Relaxed structures from a DFT study of these cases:
- Ge on In's site with added H near the interface of amorphous HfO2 on amorphous In2O3
- Ge on In's site near the interface of amorphous HfO2 on amorphous In2O3

They can include metastable forms and reference structures, such as a clean host or a free molecule. Learned potentials proposed many of the starting structures, and made any amorphous part.

A periodic cell (GeHf40In51O158, charge +2, net moment 1 μB), relaxed in r2SCAN:
250
Lattice="11 0 0 0 11 0 0 0 26.2338" pbc="T T T"
O 10.879 9.519 0.024
Hf 7.71 8.165 0.241
Hf 5.533 5.521 0.303
O 9.515 7.194 0.302
O 5.827 9.493 0.275
O 10.95 4.591 0.419
O 3.841 6.479 0.548
In 9.823 0.254 0.639
O 1.068 0.867 0.558
In 1.76 5.717 0.647
O 7.731 0.889 0.747
O 2.711 3.705 0.993
O 2.779 9.721 1.122
In 5.738 0.369 1.405
In 0.756 2.918 1.368
In 4.292 8.326 1.396
O 3.795 1.308 1.602
O 6.489 7.228 1.667
O 8.65 9.381 1.7
O 9.903 2.015 1.884
In 10.704 8.382 1.911
In 7.93 2.885 2.027
O 5.59 4.64 2.079
O 1.494 7.324 2.103
In 2.132 0.198 2.451
O 6.114 2.049 2.656
In 4.21 3.107 2.688
O 1.011 4.831 2.876
O 8.24 4.708 3.11
O 0.19 10.255 3.071
O 1.373 2.008 3.269
O 5.647 10.212 3.267
In 6.48 5.973 3.44
O 4.255 7.543 3.388
In 7.491 9.191 3.374
In 10.145 5.409 3.595
In 2.373 6.502 3.784
O 9.989 7.526 3.759
In 10.315 1.475 3.903
O 8.274 1.98 4.097
O 3.525 4.546 4.16
O 2.69 10.61 4.497
In 6.36 0.974 4.588
In 1.598 3.659 4.615
O 7.13 7.591 4.559
O 4.375 2.021 4.66
O 10.447 3.49 4.785
In 4.239 9.091 4.832
In 0.793 9.638 5.019
O 7.86 10.405 5.042
O 2.243 8.108 5.291
In 8.278 3.64 5.427
O 6.399 5.013 5.396
O 1.315 5.641 5.543
O 10.737 0.532 5.692
O 9.198 5.561 5.662
In 8.937 7.593 5.69
In 4.788 3.723 5.824
In 3.239 0.908 6.131
O 6.73 2.398 6.242
O 5.109 10.706 6.189
O 1.907 2.626 6.402
O 10.358 8.964 6.479
O 4.641 7.928 6.614
In 9.013 10.653 6.696
In 10.78 4.985 6.92
In 2.644 6.766 6.973
In 6.032 6.355 7.069
O 4.187 5.222 7.237
O 7.513 7.966 7.269
In 0.366 1.716 7.471
O 4.245 2.359 7.525
O 9.689 3.188 7.455
O 1.926 10.959 7.593
In 5.748 9.391 7.808
In 6.08 1.47 7.979
O 1.546 5.039 8.123
O 10.116 6.504 8.225
O 7.462 10.815 8.266
O 10.22 0.215 8.356
In 2.994 3.682 8.539
In 0.459 9.333 8.493
O 7.27 5.318 8.601
O 1.735 7.725 8.562
O 4.76 0.012 9.053
In 8.357 7.218 9.063
O 5.705 7.775 9.176
O 1.485 2.272 9.344
In 8.723 3.617 9.325
In 2.636 0.469 9.564
O 6.796 2.594 9.554
O 9.656 8.952 9.626
In 0.689 6.114 9.667
In 8.901 10.978 9.982
O 4.052 4.34 10.179
In 6.045 4.548 10.156
O 10.365 4.52 10.165
O 1.363 10.055 10.367
O 9.391 1.929 10.665
Ge 5.233 7.879 10.862
In 5.388 0.542 10.988
In 0.349 2.922 11.122
O 8.017 7.37 11.084
O 3.502 7.512 11.113
O 3.512 1.232 11.343
O 0.536 7.179 11.435
O 5.769 9.48 11.371
O 7.669 4.394 11.469
O 1.655 4.732 11.559
O 5.646 6.262 11.558
In 9.762 8.297 11.734
In 1.964 8.734 11.829
In 3.6 5.428 11.983
O 8.929 10.233 11.98
O 6.892 0.955 12.213
In 8.229 2.638 12.429
In 7.539 6.16 12.714
O 0.927 1.595 12.771
O 10.198 3.693 12.924
In 0.145 5.534 12.9
In 2.976 2.317 13.095
O 4.477 3.753 13.091
O 0.271 9.097 13.236
In 7.15 10.11 13.252
O 9.48 6.889 13.389
O 6.076 8.325 13.496
O 3.212 9.151 13.455
In 10.281 10.877 13.507
O 9.226 1.559 14.003
O 3.762 6.194 14.026
O 7.108 3.193 14.188
O 1.63 3.88 14.21
O 6.659 5.814 14.547
O 3.676 0.997 14.57
Hf 0.109 2.632 14.578
O 8.86 9.388 14.617
Hf 4.383 8.068 14.725
Hf 5.439 4.14 14.843
O 0.714 6.345 14.771
In 2.212 10.449 14.751
O 6.884 0.25 15.106
O 0.483 0.537 15.173
Hf 10.433 7.95 15.152
Hf 2.411 5.449 15.501
O 6.226 8.365 15.635
Hf 7.952 2.087 15.674
O 9.634 3.533 15.677
O 1.203 8.826 15.681
O 3.6 3.814 15.906
O 3.817 9.711 16.069
Hf 4.912 0.589 16.208
O 9.142 6.41 16.201
O 5.897 2.503 16.319
O 3.368 7.132 16.334
Hf 7.127 6.712 16.434
Hf 8.071 9.956 16.5
O 9.17 0.688 16.606
O 0.914 2.478 16.592
O 5.708 5.241 16.718
O 9.905 8.992 16.919
Hf 9.372 4.667 17.302
Hf 0.119 0.825 17.423
O 1.786 5.034 17.375
Hf 2.305 8.536 17.362
O 8.041 3.141 17.527
O 6.274 10.727 17.471
O 3.597 1.094 17.603
Hf 2.586 3.104 17.663
O 7.474 8.309 17.658
O 1.361 10.331 17.965
Hf 6.261 3.916 18.066
O 0.761 7.431 18.097
O 7.65 5.566 18.258
O 4.416 3.356 18.573
O 10.629 4.443 18.771
O 8.541 10.214 18.814
O 10.06 1.563 19.029
O 1.494 1.663 18.954
Hf 10.142 8.6 18.951
Hf 6.569 9.646 19.124
O 3.184 9.027 19.186
Hf 2.917 0.129 19.412
Hf 1.248 5.802 19.351
O 5.805 7.849 19.477
O 2.14 3.873 19.637
O 3.177 6.236 19.609
O 9.027 7.257 19.858
O 4.964 10.726 19.899
Hf 0.232 2.928 20.143
O 6.121 4.468 20.102
Hf 7.132 6.406 20.235
Hf 8.947 0.556 20.422
O 10.542 9.973 20.35
Hf 4.094 3.655 20.541
O 7.211 1.793 20.577
O 0.459 7.497 20.574
Hf 4.019 7.652 20.561
O 3.656 1.685 20.801
O 7.199 10.236 21.045
O 0.299 4.935 21.161
O 1.964 10.723 21.237
O 9.588 2.469 21.337
O 8.444 5.135 21.275
Hf 5.635 0.766 21.533
O 5.468 6.619 21.559
Hf 7.463 3.479 21.83
Hf 9.895 6.544 21.844
Hf 0.871 9.103 21.803
O 1.099 2.47 21.989
O 3.202 4.714 21.984
O 7.806 7.576 21.992
O 5.383 2.841 22.144
O 2.765 8.042 22.086
O 9.295 0.133 22.386
O 10.008 8.528 22.659
O 4.269 10.916 22.732
Hf 2.498 1.074 22.826
Hf 8.04 9.558 22.896
Hf 1.324 4.458 23.011
O 6.481 4.77 23.21
O 0.641 6.473 23.178
Hf 10.242 1.774 23.282
Hf 6.513 6.79 23.407
O 6.787 0.313 23.515
O 8.226 2.774 23.512
Hf 4.449 4.401 23.618
O 6.159 8.824 23.64
O 0.827 0.573 23.803
O 3.011 2.824 23.819
O 9.199 6.281 23.901
O 1.155 9.021 23.871
O 10.766 3.65 23.996
O 4.593 6.423 24.047
Hf 2.628 7.299 24.064
O 2.501 5.226 24.49
Hf 5.036 10.306 24.544
Hf 10.459 7.874 24.713
O 8.574 9.021 24.814
O 3.153 0.444 24.865
O 9.374 1.12 25.022
O 3.525 8.917 24.951
Hf 7.442 1.765 25.099
In 9.394 4.717 25.296
O 6.907 6.567 25.45
O 4.982 3.89 25.516
O 5.496 1.132 25.586
O 1.247 7.323 25.621
Hf 1.782 10.128 25.564
In 3.556 2.259 25.88
O 7.847 3.586 26.179

A periodic cell (GeHf40In51O158, charge +2, net moment 1 μB), relaxed in r2SCAN:
250
Lattice="11 0 0 0 11 0 0 0 26.2338" pbc="T T T"
O 10.909 9.51 0.035
Hf 5.428 5.537 0.211
Hf 7.729 8.214 0.241
O 9.524 7.207 0.302
O 5.855 9.521 0.252
O 10.955 4.586 0.439
In 9.835 0.244 0.617
O 1.099 0.852 0.559
O 3.799 6.551 0.595
O 7.742 0.893 0.736
In 1.73 5.747 0.743
O 2.72 3.72 0.986
O 2.817 9.705 1.147
In 5.745 0.39 1.386
In 0.777 2.901 1.371
In 4.37 8.36 1.497
O 3.797 1.314 1.591
O 8.67 9.403 1.714
O 6.516 7.425 1.8
O 9.93 1.988 1.873
In 10.676 8.402 1.948
In 7.961 2.858 2
O 5.559 4.701 2.009
O 1.446 7.34 2.19
In 2.156 0.178 2.474
O 6.117 2.082 2.638
In 4.215 3.121 2.671
O 1.034 4.821 2.892
O 8.257 4.689 3.061
O 0.203 10.247 3.12
O 5.611 10.197 3.225
O 1.383 1.985 3.275
In 7.41 9.084 3.338
In 6.517 5.932 3.398
O 4.219 7.544 3.471
In 10.152 5.369 3.599
O 9.917 7.478 3.745
In 10.321 1.409 3.892
In 2.358 6.495 3.853
O 8.28 1.935 4.07
O 3.517 4.517 4.171
In 6.357 0.931 4.546
O 2.678 10.566 4.524
O 4.356 1.974 4.638
In 1.591 3.619 4.641
O 7.068 7.522 4.623
O 10.441 3.447 4.747
In 4.224 9.06 4.931
O 7.853 10.343 4.972
In 0.798 9.618 5.081
O 6.413 4.937 5.336
In 8.302 3.574 5.425
O 2.237 8.075 5.404
O 1.307 5.593 5.583
O 10.71 0.491 5.715
O 9.204 5.509 5.686
In 8.932 7.551 5.67
In 4.786 3.683 5.8
In 3.205 0.878 6.14
O 6.719 2.363 6.201
O 5.084 10.671 6.217
O 1.839 2.567 6.438
O 10.35 8.903 6.505
O 4.637 7.906 6.739
In 8.982 10.59 6.661
In 6.071 6.328 6.932
In 10.77 4.919 6.968
In 2.651 6.712 7.064
O 4.231 5.193 7.233
O 7.527 7.889 7.267
O 9.646 3.104 7.433
In 0.329 1.595 7.535
O 4.22 2.334 7.471
O 1.892 10.888 7.628
In 6.027 1.389 7.877
In 5.716 9.355 7.936
O 1.565 4.998 8.146
O 7.42 10.781 8.13
O 10.161 6.466 8.267
O 10.138 0.095 8.41
In 2.964 3.587 8.538
O 7.28 5.249 8.571
In 0.401 9.261 8.576
O 1.739 7.664 8.692
In 8.368 7.132 9.035
O 4.729 0.003 9.058
In 8.644 3.468 9.31
O 1.48 2.173 9.371
O 5.871 7.841 9.37
In 2.654 0.362 9.625
O 6.629 2.473 9.577
In 0.691 5.995 9.746
O 9.581 8.824 9.705
In 8.681 10.814 9.994
O 10.322 4.384 10.062
In 5.994 4.63 10.108
O 4.038 4.204 10.185
O 1.325 9.996 10.433
O 9.276 1.831 10.645
In 5.576 0.826 10.866
O 3.284 7.346 10.937
O 6.692 9.924 10.869
In 0.301 2.851 11.099
Ge 6.151 8.094 11.102
O 7.858 7.365 11.155
O 3.601 1.174 11.343
O 7.647 4.341 11.395
O 1.599 4.696 11.492
O 5.612 6.27 11.545
O 0.411 7.118 11.47
In 9.694 8.283 11.825
In 3.586 5.392 11.915
In 1.909 8.634 11.876
O 9.031 10.283 12.046
O 6.747 1.172 12.472
In 8.257 2.635 12.452
O 0.942 1.581 12.765
In 7.518 5.914 12.797
O 10.187 3.668 12.892
In 0.153 5.495 12.939
O 5.88 8.551 12.857
In 3.022 2.268 13.044
O 4.476 3.755 13.102
In 7.187 10.246 13.239
O 0.237 9.014 13.295
O 9.383 6.796 13.365
O 3.213 9.122 13.427
In 10.371 10.899 13.506
O 3.577 6.257 13.879
O 9.258 1.573 14.034
O 7.261 3.493 14.247
O 1.606 3.925 14.173
O 6.294 6.053 14.465
O 3.683 1.011 14.575
Hf 0.138 2.636 14.59
Hf 4.525 8.007 14.564
O 8.866 9.412 14.611
O 0.628 6.33 14.824
In 2.272 10.418 14.761
Hf 5.415 4.156 14.86
O 6.923 0.315 15.122
O 0.537 0.53 15.172
Hf 10.426 7.989 15.165
Hf 2.395 5.497 15.459
O 6.293 8.474 15.469
Hf 7.989 2.144 15.667
O 9.703 3.579 15.696
O 1.22 8.816 15.697
O 3.593 3.86 15.876
O 3.875 9.708 16.034
O 9.032 6.454 16.139
Hf 4.937 0.582 16.194
O 3.461 7.148 16.226
O 5.921 2.537 16.263
Hf 7.053 6.839 16.409
Hf 8.069 9.987 16.489
O 9.193 0.726 16.607
O 0.957 2.476 16.573
O 5.748 5.257 16.698
O 9.908 9 16.926
Hf 9.357 4.741 17.287
Hf 2.393 8.53 17.323
Hf 0.155 0.828 17.42
O 1.829 5.074 17.364
O 8.067 3.184 17.517
O 6.3 10.764 17.48
O 3.635 1.115 17.591
Hf 2.608 3.13 17.643
O 7.447 8.351 17.664
O 1.417 10.331 17.939
Hf 6.293 3.956 18.067
O 0.813 7.459 18.097
O 7.644 5.613 18.272
O 4.439 3.391 18.544
O 10.64 4.484 18.739
O 8.567 10.227 18.816
O 1.517 1.672 18.937
O 10.088 1.574 19.02
Hf 10.19 8.619 18.959
Hf 6.59 9.663 19.125
O 3.229 9.019 19.17
Hf 1.277 5.824 19.337
Hf 2.943 0.129 19.391
O 5.827 7.864 19.517
O 2.155 3.885 19.612
O 3.212 6.242 19.621
O 9.059 7.277 19.853
O 4.982 10.74 19.892
Hf 0.245 2.951 20.119
O 6.135 4.487 20.104
Hf 7.152 6.426 20.245
Hf 8.966 0.57 20.409
O 10.576 9.993 20.356
Hf 4.109 3.661 20.516
O 7.228 1.802 20.56
O 0.489 7.52 20.586
Hf 4.044 7.656 20.59
O 3.672 1.696 20.784
O 7.214 10.246 21.045
O 0.322 4.957 21.143
O 2.006 10.71 21.221
O 9.602 2.492 21.319
O 8.465 5.15 21.277
Hf 5.651 0.776 21.525
O 5.489 6.628 21.615
Hf 7.488 3.485 21.815
Hf 9.909 6.565 21.843
Hf 0.897 9.118 21.824
O 1.111 2.482 21.966
O 3.219 4.714 21.961
O 7.834 7.59 21.99
O 5.401 2.853 22.129
O 2.78 8.02 22.12
O 9.304 0.148 22.371
O 10.029 8.544 22.671
O 4.29 10.921 22.723
Hf 2.513 1.075 22.807
Hf 8.056 9.571 22.892
Hf 1.331 4.465 22.996
O 6.519 4.759 23.224
O 0.599 6.458 23.212
Hf 10.257 1.78 23.263
Hf 6.6 6.769 23.448
O 6.802 0.305 23.505
O 8.239 2.754 23.486
Hf 4.469 4.396 23.581
O 0.834 0.557 23.75
O 6.195 8.804 23.66
O 3.025 2.819 23.801
O 9.13 6.303 23.905
O 1.181 9.002 23.898
O 10.776 3.658 23.99
Hf 2.66 7.294 24.105
O 4.672 6.385 24.163
O 2.537 5.228 24.442
Hf 5.059 10.301 24.537
Hf 10.474 7.877 24.727
O 8.603 9.052 24.822
O 3.156 0.435 24.854
O 9.394 1.116 25.006
O 3.555 8.916 24.953
Hf 7.46 1.765 25.083
In 9.412 4.73 25.3
O 4.972 3.867 25.487
O 6.909 6.581 25.539
O 5.505 1.14 25.566
O 1.262 7.301 25.641
Hf 1.822 10.109 25.594
In 3.549 2.251 25.866
O 7.886 3.56 26.153

A periodic cell (GeHf40In51O158, charge +3), relaxed in r2SCAN:
250
Lattice="11 0 0 0 11 0 0 0 26.2338" pbc="T T T"
O 10.891 9.52 0.02
Hf 5.403 5.522 0.199
O 5.84 9.522 0.249
O 9.516 7.22 0.314
Hf 7.721 8.217 0.265
O 10.933 4.598 0.431
O 1.093 0.869 0.535
In 9.811 0.245 0.632
O 3.782 6.55 0.583
O 7.724 0.903 0.74
In 1.708 5.757 0.761
O 2.713 3.733 0.972
O 2.809 9.736 1.127
In 0.767 2.907 1.326
In 5.74 0.395 1.395
In 4.345 8.369 1.455
O 3.802 1.335 1.591
O 8.665 9.438 1.715
O 6.534 7.467 1.831
O 9.916 2.012 1.854
In 10.671 8.433 1.944
In 7.947 2.885 1.997
O 5.565 4.72 2.004
O 1.45 7.394 2.165
In 2.152 0.212 2.452
O 6.118 2.094 2.642
In 4.225 3.142 2.666
O 1.029 4.883 2.867
O 8.25 4.723 3.032
O 0.197 10.297 3.084
O 1.382 2.032 3.24
O 5.622 10.228 3.249
In 7.413 9.097 3.349
In 6.513 5.958 3.403
O 4.225 7.566 3.43
In 10.133 5.418 3.566
O 9.905 7.531 3.742
In 2.366 6.542 3.817
In 10.328 1.473 3.871
O 8.287 1.981 4.078
O 3.538 4.544 4.152
O 2.687 10.628 4.499
In 6.377 0.964 4.565
In 1.608 3.671 4.592
O 7.066 7.541 4.643
O 4.391 2.006 4.651
O 10.458 3.505 4.746
In 4.223 9.102 4.87
In 0.798 9.674 5.033
O 7.844 10.366 5.005
O 6.422 4.945 5.346
O 2.234 8.139 5.343
In 8.299 3.61 5.439
O 1.339 5.651 5.545
O 9.19 5.561 5.638
O 10.727 0.559 5.684
In 8.932 7.604 5.69
In 4.797 3.698 5.815
In 3.246 0.92 6.125
O 6.752 2.348 6.247
O 5.093 10.687 6.206
O 1.92 2.647 6.394
O 10.351 8.983 6.471
O 4.637 7.914 6.66
In 8.991 10.67 6.658
In 10.787 5.013 6.885
In 6.08 6.357 6.939
In 2.666 6.773 6.998
O 4.218 5.213 7.214
O 7.506 7.998 7.267
In 0.37 1.727 7.45
O 9.71 3.212 7.431
O 4.247 2.336 7.545
O 1.922 10.971 7.586
In 5.758 9.389 7.809
In 6.085 1.468 8.01
O 1.546 5.062 8.122
O 10.072 6.507 8.204
O 10.212 0.225 8.328
O 7.463 10.819 8.268
In 2.998 3.699 8.513
In 0.445 9.354 8.471
O 7.26 5.372 8.566
O 1.719 7.744 8.571
In 8.316 7.255 9.068
O 4.767 10.982 9.115
O 1.49 2.288 9.334
In 8.742 3.652 9.292
O 5.802 7.869 9.267
O 6.845 2.665 9.491
In 2.632 0.484 9.55
In 0.641 6.149 9.628
O 9.655 8.952 9.629
In 8.907 10.997 9.954
In 6.05 4.576 10.104
O 4.059 4.371 10.159
O 10.363 4.549 10.183
O 1.345 10.078 10.364
O 9.414 1.941 10.647
Ge 5.268 7.878 10.919
In 5.317 0.425 11.083
In 0.353 2.932 11.102
O 8.022 7.367 11.116
O 3.526 7.528 11.112
O 3.474 1.212 11.374
O 7.67 4.377 11.432
O 0.551 7.157 11.435
O 1.673 4.671 11.604
O 5.662 6.27 11.625
O 5.774 9.417 11.637
In 9.772 8.293 11.73
In 1.957 8.729 11.792
In 3.601 5.428 11.962
O 8.984 10.257 11.956
O 6.91 0.966 12.142
In 8.247 2.632 12.401
In 7.613 6.065 12.697
O 0.896 1.578 12.768
O 10.192 3.693 12.93
In 0.167 5.523 12.899
In 2.956 2.336 13.103
O 4.463 3.77 13.104
O 0.273 9.083 13.231
In 7.265 10.206 13.259
O 9.495 6.875 13.391
In 10.398 10.938 13.392
O 3.168 9.156 13.452
O 6.135 8.46 13.893
O 9.22 1.53 13.988
O 3.655 6.237 13.994
O 7.13 3.207 14.172
O 1.621 3.852 14.229
O 6.623 5.84 14.506
O 3.685 0.994 14.559
Hf 0.086 2.629 14.591
O 8.877 9.399 14.614
Hf 4.232 8.057 14.731
Hf 5.447 4.12 14.838
O 0.698 6.33 14.787
In 2.216 10.47 14.789
O 6.907 0.262 15.103
Hf 10.443 7.963 15.133
O 0.482 0.537 15.176
O 6.301 8.393 15.376
Hf 2.386 5.421 15.511
Hf 7.96 2.09 15.666
O 9.622 3.527 15.681
O 1.221 8.82 15.692
O 3.603 3.808 15.902
O 3.83 9.691 16.079
Hf 4.918 0.603 16.212
O 9.132 6.371 16.185
O 5.901 2.503 16.295
Hf 7.151 6.668 16.395
O 3.362 7.113 16.354
Hf 8.106 9.98 16.498
O 9.192 0.702 16.615
O 0.906 2.483 16.6
O 5.718 5.224 16.692
O 9.866 8.913 16.927
Hf 9.371 4.651 17.322
Hf 0.131 0.828 17.435
O 1.784 5.022 17.384
Hf 2.299 8.52 17.408
O 8.037 3.128 17.534
O 7.245 8.332 17.489
O 6.296 10.781 17.462
O 3.576 1.078 17.584
Hf 2.588 3.091 17.667
O 1.338 10.298 17.986
Hf 6.266 3.916 18.068
O 0.773 7.41 18.12
O 7.647 5.569 18.236
O 4.426 3.331 18.561
O 10.631 4.433 18.784
O 8.531 10.143 18.786
O 10.06 1.541 19.028
O 1.497 1.648 18.954
Hf 10.173 8.59 18.976
Hf 6.539 9.642 19.1
O 3.2 9.012 19.206
Hf 2.918 0.114 19.43
Hf 1.259 5.782 19.375
O 5.815 7.843 19.522
O 2.149 3.855 19.631
O 3.186 6.236 19.619
O 8.989 7.278 19.814
O 4.969 10.737 19.876
Hf 0.231 2.91 20.149
O 6.119 4.471 20.095
Hf 7.122 6.403 20.268
Hf 8.938 0.529 20.413
O 10.532 9.97 20.373
Hf 4.1 3.628 20.532
O 7.21 1.777 20.558
O 0.44 7.489 20.596
Hf 4.03 7.627 20.611
O 3.645 1.665 20.804
O 7.198 10.214 21.02
O 0.315 4.925 21.163
O 1.968 10.691 21.233
O 9.582 2.452 21.325
O 8.462 5.12 21.259
Hf 5.644 0.749 21.536
O 5.472 6.609 21.626
Hf 7.481 3.457 21.814
Hf 0.869 9.093 21.837
Hf 9.884 6.537 21.866
O 1.093 2.452 21.985
O 3.208 4.698 21.957
O 7.82 7.553 21.992
O 5.391 2.828 22.128
O 2.747 7.986 22.122
O 9.275 0.125 22.375
O 10.003 8.521 22.678
O 4.266 10.883 22.71
Hf 2.502 1.055 22.82
Hf 8.03 9.547 22.892
Hf 1.319 4.439 23.014
O 6.509 4.746 23.21
O 0.553 6.426 23.231
Hf 10.239 1.749 23.276
O 6.774 0.29 23.48
O 8.228 2.739 23.488
Hf 6.603 6.749 23.478
Hf 4.458 4.387 23.579
O 6.173 8.785 23.646
O 0.821 0.53 23.768
O 3.004 2.813 23.799
O 9.083 6.285 23.912
O 1.163 8.982 23.896
O 10.762 3.627 23.999
Hf 2.646 7.284 24.121
O 4.672 6.366 24.179
O 2.533 5.221 24.435
Hf 5.045 10.288 24.535
Hf 10.453 7.869 24.739
O 3.154 0.431 24.842
O 8.574 9.035 24.817
O 9.369 1.093 25.008
O 3.539 8.908 24.956
Hf 7.439 1.76 25.09
In 9.394 4.707 25.291
O 4.97 3.846 25.477
O 5.495 1.125 25.559
O 6.894 6.579 25.565
O 1.243 7.289 25.639
Hf 1.797 10.121 25.58
In 3.538 2.246 25.866
O 7.864 3.554 26.142

A periodic cell (GeHf40In51O158, charge +3), relaxed in r2SCAN:
250
Lattice="11 0 0 0 11 0 0 0 26.2338" pbc="T T T"
O 10.896 9.515 0.023
Hf 7.739 8.183 0.2
Hf 5.628 5.455 0.296
O 9.54 7.171 0.259
O 5.865 9.492 0.276
O 0.003 4.588 0.437
In 1.837 5.695 0.512
In 9.848 0.263 0.632
O 1.084 0.838 0.603
O 3.941 6.427 0.56
O 7.745 0.916 0.758
O 2.739 3.684 1.009
O 2.81 9.658 1.153
In 5.747 0.359 1.401
In 0.782 2.914 1.423
In 4.359 8.289 1.388
O 3.796 1.274 1.615
O 6.57 7.248 1.694
O 8.687 9.361 1.684
O 9.926 2.009 1.926
In 10.728 8.319 1.882
In 7.946 2.871 2.05
O 5.65 4.588 2.085
O 1.489 7.197 2.068
In 2.144 0.14 2.478
O 6.127 2.017 2.684
In 4.228 3.067 2.69
O 1.034 4.716 2.946
O 0.227 10.147 3.088
O 8.262 4.674 3.237
O 1.367 1.929 3.331
In 7.457 9.128 3.303
O 5.62 10.165 3.258
In 6.436 5.97 3.438
O 4.321 7.459 3.393
In 10.205 5.344 3.661
In 2.417 6.4 3.727
O 9.999 7.437 3.751
In 10.314 1.422 3.947
O 8.285 1.938 4.117
O 3.544 4.498 4.173
O 2.686 10.521 4.543
In 6.367 0.918 4.577
O 7.083 7.577 4.575
O 4.342 1.962 4.664
In 1.627 3.568 4.666
In 4.273 9.028 4.846
O 10.444 3.457 4.878
In 0.793 9.509 5.025
O 7.882 10.343 4.964
O 2.284 7.992 5.226
In 8.264 3.651 5.384
O 6.398 4.986 5.376
O 1.318 5.538 5.601
In 8.902 7.542 5.615
O 10.737 0.426 5.721
In 4.807 3.663 5.82
O 9.243 5.535 5.913
In 3.2 0.837 6.144
O 6.716 2.404 6.223
O 5.112 10.668 6.223
O 1.837 2.559 6.487
O 10.339 8.835 6.494
O 4.649 7.893 6.692
In 8.998 10.543 6.657
In 2.664 6.676 6.91
In 10.862 4.782 7.004
In 6.045 6.297 7.023
O 4.204 5.165 7.239
O 7.564 7.807 7.3
In 0.331 1.547 7.55
O 4.217 2.293 7.475
O 9.708 3.046 7.543
O 1.893 10.889 7.662
In 6.012 1.327 7.847
In 5.699 9.317 7.946
O 7.422 10.737 8.113
O 1.565 4.955 8.238
O 10.122 0.061 8.425
O 1.554 7.638 8.351
In 2.967 3.529 8.543
O 7.227 5.212 8.598
In 0.41 9.305 8.566
O 10.134 5.857 8.891
In 8.339 7.069 9.097
O 4.717 10.951 9.052
In 8.536 3.399 9.271
O 1.445 2.146 9.4
O 5.82 7.792 9.386
O 6.603 2.4 9.567
O 9.582 8.74 9.641
In 2.652 0.324 9.654
In 1.326 6.181 9.894
O 9.987 4.815 9.955
In 8.661 10.758 9.973
O 3.998 4.185 10.204
In 5.95 4.599 10.157
O 1.377 9.891 10.427
O 9.351 1.907 10.606
O 6.707 9.876 10.832
In 5.578 0.761 10.854
O 2.978 7.065 10.967
In 0.318 2.83 11.105
Ge 6.142 8.046 11.125
O 7.856 7.349 11.171
O 3.612 1.134 11.34
O 7.627 4.294 11.375
O 1.536 4.596 11.451
O 0.328 7.08 11.473
O 5.643 6.235 11.586
In 9.684 8.273 11.819
In 1.919 8.548 11.934
In 3.617 5.381 11.992
O 9.056 10.293 12.001
O 6.779 1.126 12.432
In 8.242 2.618 12.44
O 0.958 1.585 12.773
O 10.167 3.675 12.776
In 7.549 5.856 12.811
In 0.127 5.501 12.932
O 5.865 8.563 12.858
In 3.029 2.242 13.029
O 4.48 3.711 13.078
O 0.224 9.021 13.29
In 7.194 10.227 13.254
O 9.368 6.803 13.389
O 3.212 9.058 13.473
In 10.364 10.903 13.513
O 9.259 1.599 14.014
O 3.767 6.121 14.017
O 7.226 3.544 14.204
O 1.558 3.977 14.163
O 6.381 6.101 14.5
O 3.679 1 14.559
Hf 0.135 2.647 14.591
Hf 4.55 8.001 14.617
O 8.854 9.454 14.589
Hf 5.367 4.247 14.85
O 0.673 6.401 14.769
In 2.274 10.422 14.761
O 6.907 0.36 15.111
O 0.535 0.552 15.166
Hf 10.425 8.014 15.161
Hf 2.379 5.515 15.49
O 6.299 8.522 15.497
Hf 7.959 2.199 15.636
O 9.688 3.636 15.638
O 1.204 8.856 15.695
O 3.562 3.864 15.876
O 3.873 9.739 16.055
Hf 4.926 0.616 16.194
O 5.899 2.596 16.238
O 9.077 6.499 16.162
O 3.415 7.187 16.241
Hf 7.085 6.872 16.423
Hf 8.062 10.045 16.486
O 9.173 0.791 16.587
O 0.923 2.505 16.565
O 5.713 5.327 16.704
O 9.915 9.089 16.903
Hf 9.367 4.76 17.272
Hf 2.36 8.572 17.329
Hf 0.125 0.855 17.422
O 1.793 5.089 17.369
O 8.052 3.227 17.479
O 6.291 10.804 17.476
O 3.622 1.158 17.589
Hf 2.587 3.147 17.655
O 7.501 8.397 17.665
O 1.402 10.375 17.939
Hf 6.27 3.995 18.041
O 0.779 7.486 18.075
O 7.648 5.642 18.244
O 4.417 3.442 18.539
O 10.622 4.508 18.747
O 8.556 10.291 18.811
O 1.498 1.711 18.932
Hf 10.155 8.655 18.933
O 10.07 1.615 19.027
Hf 6.589 9.705 19.122
O 3.207 9.068 19.162
Hf 1.251 5.857 19.336
Hf 2.928 0.175 19.388
O 5.824 7.9 19.454
O 2.138 3.919 19.625
O 3.19 6.271 19.592
O 9.047 7.308 19.849
O 4.969 10.769 19.89
Hf 0.23 2.985 20.131
O 6.135 4.511 20.08
Hf 7.152 6.453 20.213
O 10.562 10.022 20.332
Hf 8.954 0.613 20.422
Hf 4.098 3.716 20.517
Hf 4.038 7.696 20.529
O 7.218 1.84 20.578
O 0.476 7.543 20.559
O 3.678 1.742 20.765
O 7.203 10.287 21.049
O 0.299 4.982 21.153
O 1.984 10.775 21.219
O 9.588 2.529 21.338
O 8.448 5.184 21.267
Hf 5.627 0.824 21.511
O 5.485 6.657 21.53
Hf 7.474 3.526 21.828
Hf 9.905 6.59 21.83
Hf 0.888 9.154 21.779
O 1.104 2.522 21.979
O 3.202 4.749 21.987
O 7.819 7.623 21.986
O 5.383 2.898 22.131
O 2.789 8.099 22.052
O 9.306 0.18 22.383
O 10.03 8.572 22.644
O 4.285 10.977 22.738
Hf 2.485 1.108 22.827
Hf 8.055 9.602 22.888
Hf 1.323 4.494 23.002
O 6.49 4.805 23.215
O 0.674 6.523 23.165
Hf 10.241 1.827 23.285
Hf 6.506 6.827 23.378
O 6.809 0.347 23.545
O 8.217 2.809 23.519
Hf 4.461 4.416 23.603
O 6.181 8.857 23.644
O 0.817 0.629 23.791
O 3.02 2.844 23.824
O 1.188 9.075 23.846
O 9.239 6.316 23.887
O 10.765 3.706 23.997
O 4.584 6.448 23.99
Hf 2.654 7.339 24.011
O 2.496 5.256 24.512
Hf 5.051 10.338 24.531
Hf 10.493 7.909 24.68
O 8.614 9.059 24.804
O 3.143 0.439 24.876
O 3.563 8.922 24.943
O 9.384 1.179 25.041
Hf 7.448 1.799 25.102
In 9.425 4.786 25.338
O 6.911 6.594 25.433
O 4.997 3.881 25.498
O 5.5 1.147 25.603
O 1.303 7.398 25.604
Hf 1.819 10.087 25.598
In 3.557 2.248 25.88
O 7.838 3.661 26.22
